Relaxed structures: Cmcm CrB(010) on R-3m Bi(01-12)

5 cells of CrB(010) on 2 of Bi(01-12), with [201] along [20-2-1]; the film is strained by +4.3% and −1.3% in the plane and −0.6% along its normal. The learned potential PET-MAD placed the film on the substrate, for up to three pairs of terminations. DFT then relaxed up to 6 Å on each side of the interface, with the rest of the substrate held and the rest of the film rigid, and the same atoms of each slab alone.

The interface (30 B, 16 Bi and 30 Cr atoms), relaxed in r2SCAN+rVV10:
76
Lattice="4.5237 4.7916 0 -4.5237 4.7916 0 0 0 35.84" pbc="T T F"
Bi -0.009 3.027 7.071
Bi -2.271 5.047 7.134
Bi 2.253 5.047 7.134
Bi -0.009 7.819 7.071
Bi -0.007 2.61 10.147
Bi -0.007 7.401 10.147
Bi -2.27 5.342 10.184
Bi 2.254 5.342 10.184
Bi 0.011 2.993 13.346
Bi -2.221 5.029 13.386
Bi 2.298 4.98 13.405
Bi 0.06 7.798 13.383
Bi 0.538 2.723 16.91
Bi -2.349 4.331 16.914
Bi 2.053 5.716 16.898
Bi -0.788 7.29 16.861
Cr -1.079 2.115 19.04
Cr 2.553 4.026 19.006
Cr -0.16 5.011 18.962
Cr -2.877 5.973 19.033
Cr 0.76 7.892 19.037
B -0.161 0.209 19.566
B 0.74 3.09 19.599
B -1.966 4.056 19.599
B 1.648 5.953 19.596
B -1.062 6.92 19.597
B 2.102 2.609 20.595
B -0.611 3.575 20.583
B -3.328 4.533 20.591
B 3.007 5.469 20.585
B 0.293 6.437 20.583
Cr 0.288 1.648 21.224
Cr -2.419 2.607 21.228
Cr 1.191 4.526 21.217
Cr -1.507 5.483 21.22
Cr -0.612 8.36 21.221
Cr 2.102 2.609 22.845
Cr -0.614 3.567 22.843
Cr -3.323 4.523 22.844
Cr 3.007 5.485 22.842
Cr 0.296 6.44 22.843
B 0.294 1.65 23.45
B -2.421 2.608 23.45
B 1.198 4.525 23.45
B -1.516 5.483 23.45
B -0.611 8.358 23.45
B -1.064 2.129 24.47
B 2.555 4.046 24.47
B -0.159 5.004 24.47
B -2.873 5.963 24.47
B 0.746 7.879 24.47
Cr -0.159 0.213 25.07
Cr 0.746 3.088 25.07
Cr -1.968 4.046 25.07
Cr 1.651 5.963 25.07
Cr -1.064 6.921 25.07
Cr -1.062 2.13 26.685
Cr 2.557 4.047 26.685
Cr -0.157 5.005 26.685
Cr -2.872 5.964 26.685
Cr 0.747 7.88 26.685
B -0.158 0.212 27.308
B 0.747 3.087 27.308
B -1.968 4.045 27.308
B 1.651 5.962 27.308
B -1.063 6.92 27.308
B 2.103 2.606 28.395
B -0.611 3.565 28.395
B -3.325 4.523 28.395
B 3.008 5.481 28.395
B 0.294 6.44 28.395
Cr 0.293 1.648 28.801
Cr -2.421 2.607 28.801
Cr 1.198 4.523 28.801
Cr -1.517 5.482 28.801
Cr -0.612 8.357 28.801

The strained slab of Cmcm CrB(010) alone (30 B and 30 Cr atoms), relaxed in r2SCAN+rVV10:
60
Lattice="4.5237 4.7916 0 -4.5237 4.7916 0 0 0 23.04" pbc="T T F"
Cr -1.049 2.143 6.689
Cr 2.57 4.059 6.689
Cr -0.144 5.018 6.689
Cr -2.858 5.976 6.689
Cr 0.761 7.893 6.689
B -0.144 0.226 7.057
B 0.761 3.101 7.057
B -1.954 4.06 7.057
B 1.665 5.976 7.057
B -1.049 6.934 7.057
B 2.118 2.622 8.149
B -0.597 3.58 8.149
B -3.311 4.538 8.149
B 3.022 5.497 8.149
B 0.308 6.455 8.149
Cr 0.308 1.663 8.795
Cr -2.406 2.622 8.795
Cr 1.213 4.538 8.795
Cr -1.501 5.497 8.795
Cr -0.597 8.372 8.795
Cr 2.118 2.622 10.404
Cr -0.597 3.58 10.404
Cr -3.311 4.539 10.404
Cr 3.022 5.497 10.404
Cr 0.308 6.455 10.404
B 0.308 1.664 11.011
B -2.406 2.622 11.011
B 1.213 4.539 11.011
B -1.501 5.497 11.011
B -0.597 8.372 11.011
B -1.049 2.143 12.031
B 2.57 4.06 12.031
B -0.145 5.018 12.031
B -2.859 5.976 12.031
B 0.76 7.893 12.031
Cr -0.144 0.227 12.632
Cr 0.76 3.102 12.632
Cr -1.954 4.06 12.632
Cr 1.665 5.977 12.632
Cr -1.049 6.935 12.632
Cr -1.048 2.144 14.247
Cr 2.571 4.061 14.247
Cr -0.143 5.019 14.247
Cr -2.857 5.977 14.247
Cr 0.762 7.894 14.247
B -0.144 0.225 14.87
B 0.761 3.1 14.87
B -1.953 4.059 14.87
B 1.666 5.975 14.87
B -1.048 6.934 14.87
B 2.118 2.62 15.957
B -0.596 3.578 15.957
B -3.311 4.537 15.957
B 3.023 5.495 15.957
B 0.308 6.453 15.957
Cr 0.307 1.662 16.363
Cr -2.407 2.62 16.363
Cr 1.212 4.537 16.363
Cr -1.502 5.495 16.363
Cr -0.597 8.37 16.363

The interface (30 B, 16 Bi and 30 Cr atoms), relaxed in r2SCAN+rVV10:
76
Lattice="4.5237 4.7916 0 -4.5237 4.7916 0 0 0 35.84" pbc="T T F"
Bi -0.009 3.027 6.921
Bi -0.009 7.819 6.921
Bi -2.271 5.047 6.984
Bi 2.253 5.047 6.984
Bi -0.007 2.61 9.998
Bi -2.27 5.342 10.035
Bi 2.254 5.342 10.035
Bi -0.007 7.401 9.998
Bi 0.004 2.954 13.194
Bi -2.254 4.965 13.208
Bi 2.257 4.955 13.213
Bi 0.019 7.753 13.3
Bi 0.823 1.216 16.594
Bi -2.062 2.616 16.637
Bi 2.329 4.026 16.62
Bi -0.575 5.457 16.613
B 1.49 2.864 18.731
B -1.212 3.837 18.706
B -3.939 4.742 18.737
B 2.401 5.745 18.735
B -0.303 6.75 18.724
Cr -0.325 1.919 19.115
Cr 0.602 4.779 19.122
Cr -2.122 5.747 19.133
Cr 3.302 3.826 19.165
Cr 1.501 7.667 19.169
Cr 1.497 2.864 20.845
Cr -1.217 3.837 20.837
Cr -3.929 4.8 20.848
Cr 2.402 5.747 20.844
Cr -0.315 6.692 20.844
B -0.316 1.914 21.407
B 3.308 3.828 21.414
B 0.596 4.786 21.406
B -2.123 5.746 21.411
B 1.494 7.665 21.413
B 1.043 1.436 22.442
B -1.67 2.395 22.437
B 1.948 4.307 22.438
B -0.763 5.264 22.439
B 0.14 8.142 22.441
Cr 0.139 3.35 23.056
Cr -2.573 4.308 23.057
Cr 3.757 5.267 23.056
Cr 1.046 6.225 23.056
Cr -1.67 7.183 23.057
Cr 1.044 1.433 24.68
Cr -1.67 2.392 24.68
Cr 1.949 4.309 24.68
Cr -0.765 5.267 24.68
Cr 0.139 8.142 24.68
B 0.139 3.349 25.281
B -2.575 4.308 25.281
B 3.759 5.266 25.281
B 1.044 6.224 25.281
B -1.67 7.183 25.281
B 1.496 2.869 26.343
B -1.218 3.828 26.343
B -3.932 4.786 26.343
B 2.401 5.744 26.343
B -0.313 6.703 26.343
Cr -0.313 1.911 26.872
Cr 3.306 3.827 26.872
Cr 0.592 4.785 26.872
Cr -2.123 5.744 26.872
Cr 1.497 7.66 26.872
Cr 1.499 2.871 28.61
Cr -1.215 3.829 28.61
Cr -3.929 4.787 28.61
Cr 2.404 5.745 28.61
Cr -0.31 6.704 28.61
B -0.309 1.912 28.941
B 3.31 3.829 28.941
B 0.595 4.787 28.941
B -2.119 5.745 28.941
B 1.5 7.662 28.941

The strained slab of Cmcm CrB(010) alone (30 B and 30 Cr atoms), relaxed in r2SCAN+rVV10:
60
Lattice="4.5237 4.7916 0 -4.5237 4.7916 0 0 0 24" pbc="T T F"
B 1.462 2.891 6.885
B -1.253 3.849 6.885
B -3.967 4.808 6.885
B 2.366 5.766 6.885
B -0.348 6.724 6.885
Cr -0.348 1.933 7.285
Cr 3.271 3.849 7.285
Cr 0.557 4.808 7.285
Cr -2.157 5.766 7.285
Cr 1.462 7.683 7.285
Cr 1.461 2.891 8.979
Cr -1.253 3.849 8.979
Cr -3.967 4.807 8.979
Cr 2.366 5.765 8.979
Cr -0.348 6.724 8.979
B -0.348 1.933 9.546
B 3.271 3.849 9.546
B 0.556 4.808 9.546
B -2.158 5.766 9.546
B 1.461 7.682 9.546
B 1.009 1.453 10.58
B -1.705 2.412 10.58
B 1.913 4.328 10.58
B -0.801 5.287 10.58
B 0.104 8.162 10.58
Cr 0.104 3.37 11.187
Cr -2.61 4.328 11.187
Cr 3.723 5.287 11.187
Cr 1.009 6.245 11.187
Cr -1.705 7.203 11.187
Cr 1.009 1.454 12.812
Cr -1.706 2.412 12.812
Cr 1.913 4.329 12.812
Cr -0.801 5.287 12.812
Cr 0.104 8.162 12.812
B 0.104 3.37 13.412
B -2.61 4.328 13.412
B 3.723 5.286 13.412
B 1.009 6.245 13.412
B -1.705 7.203 13.412
B 1.461 2.89 14.475
B -1.253 3.848 14.475
B -3.967 4.806 14.475
B 2.366 5.765 14.475
B -0.348 6.723 14.475
Cr -0.348 1.931 15.004
Cr 3.27 3.847 15.004
Cr 0.556 4.806 15.004
Cr -2.158 5.764 15.004
Cr 1.461 7.681 15.004
Cr 1.464 2.891 16.741
Cr -1.251 3.849 16.741
Cr -3.965 4.808 16.741
Cr 2.368 5.766 16.741
Cr -0.346 6.724 16.741
B -0.345 1.932 17.073
B 3.274 3.849 17.073
B 0.56 4.807 17.073
B -2.154 5.765 17.073
B 1.465 7.682 17.073
